Relaxed structures: P63/mmc InSe(0001) on Fd-3m C(111)

3 cells of InSe(0001) on 7 of C(111), with [01-10] along [2-31]; the film is strained by −4.5% and −4.5% in the plane and +2.6% along its normal. The learned potential PET-MAD placed the film on the substrate, for up to three pairs of terminations. DFT then relaxed up to 6 Å on each side of the interface, with the rest of the substrate held and the rest of the film rigid, and the same atoms of each slab alone.

The interface (98 C, 7 H, 18 In and 18 Se atoms), relaxed in r2SCAN+rVV10:
141
Lattice="-1.2582 6.5379 0 -5.0329 -4.3586 0 0 0 53.76" pbc="T T F"
H -5.031 -1.453 6.983
H -2.515 -1.453 6.983
H -3.773 0.726 6.983
H -1.257 0.726 6.983
H -5.031 2.905 6.983
H -2.515 2.905 6.983
H -1.257 5.085 6.983
C -5.032 -1.453 8.083
C -2.516 -1.453 8.083
C -3.774 0.726 8.083
C -1.258 0.726 8.083
C -5.032 2.905 8.083
C -2.516 2.905 8.083
C -1.258 5.085 8.083
C -5.032 -2.906 8.567
C -3.774 -0.727 8.567
C -1.258 -0.727 8.567
C -5.032 1.452 8.567
C -2.516 1.452 8.567
C -3.774 3.632 8.567
C -1.258 3.632 8.567
C -5.033 -2.906 10.109
C -3.775 -0.727 10.109
C -1.258 -0.727 10.109
C -5.033 1.453 10.109
C -2.516 1.453 10.109
C -3.775 3.632 10.109
C -1.258 3.632 10.109
C -3.774 -2.18 10.622
C -5.033 0 10.622
C -2.516 0 10.622
C -3.774 2.179 10.622
C -1.258 2.179 10.622
C -2.516 4.358 10.622
C -1.258 6.537 10.622
C -3.775 -2.179 12.159
C -5.033 0 12.159
C -2.517 0 12.159
C 0 0 12.159
C -3.775 2.179 12.159
C -1.258 2.179 12.159
C -2.517 4.359 12.159
C -5.033 -1.453 12.673
C -2.517 -1.453 12.673
C -3.775 0.726 12.673
C -1.258 0.726 12.673
C -5.033 2.906 12.673
C -2.517 2.906 12.673
C -1.258 5.085 12.673
C -5.033 -1.453 14.214
C -2.517 -1.453 14.214
C -3.775 0.726 14.214
C -1.258 0.726 14.214
C -5.033 2.906 14.214
C -2.517 2.906 14.214
C -1.258 5.085 14.214
C -5.033 -2.906 14.728
C -3.775 -0.726 14.728
C -1.258 -0.726 14.728
C -5.033 1.453 14.728
C -2.517 1.453 14.728
C -3.775 3.632 14.728
C -1.258 3.632 14.728
C -5.033 -2.906 16.269
C -3.775 -0.726 16.269
C -1.258 -0.726 16.269
C -5.033 1.453 16.269
C -2.517 1.453 16.269
C -3.775 3.632 16.269
C -1.258 3.632 16.269
C -3.775 -2.179 16.782
C -5.033 0 16.782
C -2.517 0 16.782
C 0 0 16.782
C -3.775 2.179 16.782
C -1.258 2.179 16.782
C -2.517 4.359 16.782
C -5.032 -4.358 18.331
C -3.775 -2.181 18.333
C -5.033 0.001 18.334
C -2.514 -0.001 18.328
C -3.777 2.179 18.331
C -1.259 2.177 18.336
C -2.514 4.36 18.333
C -5.034 -1.455 18.83
C -2.513 -1.451 18.825
C -3.773 0.727 18.824
C -1.257 0.723 18.831
C -5.034 2.903 18.831
C -2.518 2.906 18.828
C -1.257 5.089 18.831
C -2.523 -1.456 20.42
C -5.028 -1.444 20.436
C -3.764 0.718 20.426
C -1.263 0.734 20.478
C -5.024 2.914 20.466
C -2.515 2.907 20.45
C -1.254 5.075 20.472
C -5.032 -2.89 20.83
C -3.771 -0.729 20.823
C -1.268 -0.736 20.83
C -5.014 1.452 20.828
C -2.526 1.454 20.818
C -3.768 3.642 20.818
C -1.249 3.62 20.825
Se -1.747 -1.316 23.06
Se -4.275 1.53 23.064
Se -0.447 2.288 23.078
In -3.397 -2.837 24.535
In -2.129 0.867 24.532
In -0.939 4.46 24.536
In -3.41 -2.835 27.346
In -2.133 0.801 27.345
In -0.888 4.45 27.346
Se -1.724 -1.375 28.716
Se -4.24 1.531 28.716
Se -0.466 2.257 28.716
Se -3.402 -2.831 31.883
Se -2.144 0.802 31.883
Se -0.886 4.434 31.883
In -1.725 -1.378 33.249
In -4.241 1.528 33.249
In -0.466 2.255 33.249
In -1.726 -1.375 36.026
In -4.242 1.531 36.026
In -0.468 2.257 36.026
Se -3.404 -2.827 37.392
Se -2.145 0.805 37.392
Se -0.887 4.437 37.392
Se -1.724 -1.376 40.563
Se -4.241 1.53 40.563
Se -0.466 2.257 40.563
In -3.402 -2.829 41.928
In -2.144 0.803 41.928
In -0.885 4.436 41.928
In -3.395 -2.826 44.702
In -2.136 0.806 44.702
In -0.878 4.438 44.702
Se -1.716 -1.375 46.068
Se -4.232 1.531 46.068
Se -0.458 2.258 46.068

The slab of Fd-3m C(111) alone (98 C and 7 H atoms), relaxed in r2SCAN+rVV10:
105
Lattice="-1.2582 6.5379 0 -5.0329 -4.3586 0 0 0 28" pbc="T T F"
H -5.031 -1.453 7.023
H -2.515 -1.453 7.023
H -3.773 0.726 7.023
H -1.257 0.726 7.023
H -5.031 2.905 7.023
H -2.515 2.905 7.023
H -1.257 5.085 7.023
C -5.032 -1.453 8.123
C -2.516 -1.453 8.123
C -3.774 0.726 8.123
C -1.258 0.726 8.123
C -5.032 2.905 8.123
C -2.516 2.905 8.123
C -1.258 5.085 8.123
C -5.032 -2.906 8.607
C -3.774 -0.727 8.607
C -1.258 -0.727 8.607
C -5.032 1.452 8.607
C -2.516 1.452 8.607
C -3.774 3.632 8.607
C -1.258 3.632 8.607
C -5.033 -2.906 10.149
C -3.775 -0.727 10.149
C -1.258 -0.727 10.149
C -5.033 1.453 10.149
C -2.516 1.453 10.149
C -3.775 3.632 10.149
C -1.258 3.632 10.149
C -3.774 -2.18 10.662
C -5.033 0 10.662
C -2.516 0 10.662
C -3.774 2.179 10.662
C -1.258 2.179 10.662
C -2.516 4.358 10.662
C -1.258 6.537 10.662
C -3.775 -2.179 12.199
C -5.033 0 12.199
C -2.517 0 12.199
C 0 0 12.199
C -3.775 2.179 12.199
C -1.258 2.179 12.199
C -2.517 4.359 12.199
C -5.033 -1.453 12.713
C -2.517 -1.453 12.713
C -3.775 0.726 12.713
C -1.258 0.726 12.713
C -5.033 2.906 12.713
C -2.517 2.906 12.713
C -1.258 5.085 12.713
C -5.033 -1.453 14.254
C -2.517 -1.453 14.254
C -3.775 0.726 14.254
C -1.258 0.726 14.254
C -5.033 2.906 14.254
C -2.517 2.906 14.254
C -1.258 5.085 14.254
C -5.033 -2.906 14.768
C -3.775 -0.726 14.768
C -1.258 -0.726 14.768
C -5.033 1.453 14.768
C -2.517 1.453 14.768
C -3.775 3.632 14.768
C -1.258 3.632 14.768
C -5.033 -2.906 16.309
C -3.775 -0.726 16.309
C -1.258 -0.726 16.309
C -5.033 1.453 16.309
C -2.517 1.453 16.309
C -3.775 3.632 16.309
C -1.258 3.632 16.309
C -3.775 -2.179 16.822
C -5.033 0 16.822
C -2.517 0 16.822
C 0 0 16.822
C -3.775 2.179 16.822
C -1.258 2.179 16.822
C -2.517 4.359 16.822
C -5.032 -4.356 18.38
C -3.772 -2.181 18.379
C -5.03 0 18.38
C -2.513 -0.002 18.379
C -3.773 2.178 18.38
C -1.255 2.181 18.378
C -2.515 4.356 18.379
C -5.03 -1.453 18.863
C -2.514 -1.455 18.862
C -3.771 0.725 18.863
C -1.257 0.729 18.862
C -5.03 2.905 18.863
C -2.515 2.904 18.862
C -1.256 5.086 18.86
C -5.021 -1.451 20.549
C -2.503 -1.46 20.55
C -1.246 0.724 20.549
C -3.764 0.725 20.552
C -5.022 2.907 20.551
C -2.503 2.902 20.55
C -1.246 5.086 20.552
C -5.022 -2.905 20.813
C -3.76 -0.728 20.815
C -1.247 -0.728 20.816
C -2.505 1.45 20.814
C -5.021 1.455 20.817
C -3.761 3.626 20.816
C -1.247 3.633 20.815

The strained slab of P63/mmc InSe(0001) alone (18 In and 18 Se atoms), relaxed in r2SCAN+rVV10:
36
Lattice="-1.2582 6.5379 0 -5.0329 -4.3586 0 0 0 36" pbc="T T F"
Se -1.714 -1.392 6.572
Se -4.23 1.512 6.572
Se -0.454 2.24 6.572
In -3.391 -2.846 7.939
In -2.133 0.787 7.939
In -0.876 4.419 7.939
In -3.397 -2.848 10.713
In -2.139 0.785 10.713
In -0.881 4.416 10.712
Se -1.72 -1.394 12.076
Se -4.237 1.511 12.076
Se -0.462 2.238 12.076
Se -3.398 -2.85 15.243
Se -2.14 0.782 15.243
Se -0.882 4.414 15.243
In -1.721 -1.397 16.608
In -4.237 1.509 16.608
In -0.463 2.235 16.608
In -1.722 -1.394 19.386
In -4.239 1.511 19.386
In -0.464 2.238 19.386
Se -3.4 -2.847 20.752
Se -2.142 0.785 20.752
Se -0.883 4.417 20.752
Se -1.721 -1.395 23.923
Se -4.237 1.511 23.923
Se -0.463 2.237 23.923
In -3.398 -2.849 25.288
In -2.14 0.784 25.288
In -0.882 4.416 25.288
In -3.391 -2.846 28.062
In -2.133 0.787 28.062
In -0.875 4.419 28.062
Se -1.712 -1.394 29.428
Se -4.229 1.512 29.428
Se -0.454 2.238 29.428
